Relaxed point defects in V4WMo3O22 (Cc)

Each is one defect in a periodic cell, named by the atoms that it adds and removes. Nearby atoms may have rearranged, and its site needn't be the most stable one. Unless it was free, the lattice is the bulk crystal's, which may come from another functional.

One interstitial Cu atom (CuMo12O88V16W4, net moment 1 μB), relaxed in r2SCAN with the lattice free:
121
Lattice="0.0074 -7.3427 0.0008 8.1805 -0.0081 0.0035 4.0582 11.0072 26.4476" pbc="T T T"
V 0.013 -6.429 0.018
V 4.123 -2.761 0.033
V 8.18 -2.766 0.005
O 3.719 -4.592 0.336
O 7.799 -4.599 0.344
O 3.721 -0.922 0.33
O 7.789 -0.922 0.348
O 3.658 -6.428 1.913
O 7.75 -6.432 1.935
O 3.646 -2.756 1.913
O 7.752 -2.76 1.918
O 1.666 -4.603 2.271
V 3.244 -4.6 2.251
O 5.78 -4.592 2.335
V 7.36 -4.591 2.297
O 1.664 -0.91 2.265
V 3.242 -0.912 2.258
O 5.776 -0.928 2.34
V 7.355 -0.928 2.29
O 3.643 -4.567 3.973
O 7.796 -4.568 4.005
O 7.803 -0.954 4
O 3.628 -0.945 3.978
Mo 4.015 -4.56 5.807
O 5.697 -4.345 5.832
O 5.694 -1.174 5.82
Mo 4.012 -0.962 5.821
O 3.899 0.914 5.802
O 7.529 0.909 5.829
O 1.601 -4.836 5.93
Mo 8.097 -4.638 5.875
O 3.449 -2.759 5.89
O 7.986 -2.761 5.922
Mo 8.093 -0.889 5.861
O 1.595 -0.673 5.941
O 3.712 -0.866 7.738
O 3.684 2.693 7.733
O 7.659 -0.874 7.766
O 7.68 2.694 7.771
W 3.323 -0.877 9.531
O 1.615 -0.678 9.512
O 1.625 2.518 9.517
Mo 3.318 2.716 9.507
O 3.437 -2.756 9.588
O 7.968 -2.757 9.615
Mo 7.409 -0.955 9.575
W 7.409 2.783 9.599
O 5.714 -1.147 9.667
O 3.872 0.918 9.733
O 5.698 2.977 9.668
O 7.526 0.911 9.753
O 3.602 -0.994 11.486
O 7.838 -0.989 11.526
O 3.588 2.822 11.497
O 7.845 2.811 11.518
V 3.927 2.836 13.145
V 3.926 -1.019 13.159
O 5.584 -0.987 13.162
V 8.272 -0.958 13.178
O 9.86 -0.812 13.202
O 9.85 2.632 13.217
O 5.588 2.813 13.152
V 8.266 2.781 13.193
Cu 5.771 0.914 13.374
O 3.81 0.915 13.537
O 7.687 0.912 13.468
O 3.572 4.584 13.568
O 7.943 4.58 13.585
O 3.606 -0.915 15.134
O 7.774 -0.908 15.118
O 3.602 2.744 15.143
O 7.774 2.729 15.119
O 5.799 4.584 15.438
O 9.813 0.908 15.485
V 7.379 4.588 15.527
V 3.223 0.922 15.568
O 5.849 0.914 15.575
V 7.468 0.911 15.627
V 3.252 4.588 15.611
O 9.849 4.582 15.669
O 3.578 0.899 17.236
O 3.739 4.574 17.249
O 7.673 4.574 17.241
O 7.826 0.889 17.271
O 5.714 1.134 19.07
O 3.403 2.692 19.074
O 8.08 2.69 19.062
Mo 8.124 4.485 19.114
O 9.793 4.801 19.06
O 3.984 6.374 19.056
O 7.491 6.365 19.101
Mo 8.108 0.721 19.238
Mo 4.045 0.821 19.152
O 5.7 4.186 19.215
Mo 4.014 4.396 19.189
O 9.787 7.855 19.249
O 3.631 4.607 20.963
O 7.82 4.562 20.968
O 3.746 8.248 20.973
O 7.712 8.283 20.991
O 11.593 2.783 22.821
O 5.715 4.376 22.794
W 7.419 4.62 22.832
O 3.908 6.458 22.847
O 7.497 6.462 22.826
O 9.799 8.042 22.8
O 7.998 2.779 22.868
Mo 11.511 4.696 22.899
O 9.819 4.896 22.867
W 11.502 8.286 22.867
Mo 7.412 8.372 22.932
O 5.72 8.571 22.904
O 7.742 4.602 24.7
O 11.834 4.578 24.719
O 7.754 8.247 24.736
O 11.799 8.265 24.712
O 5.649 4.577 26.413
V 8.167 4.576 26.425
O 9.745 4.58 26.398
O 9.758 8.245 26.437
O 5.634 8.255 26.391
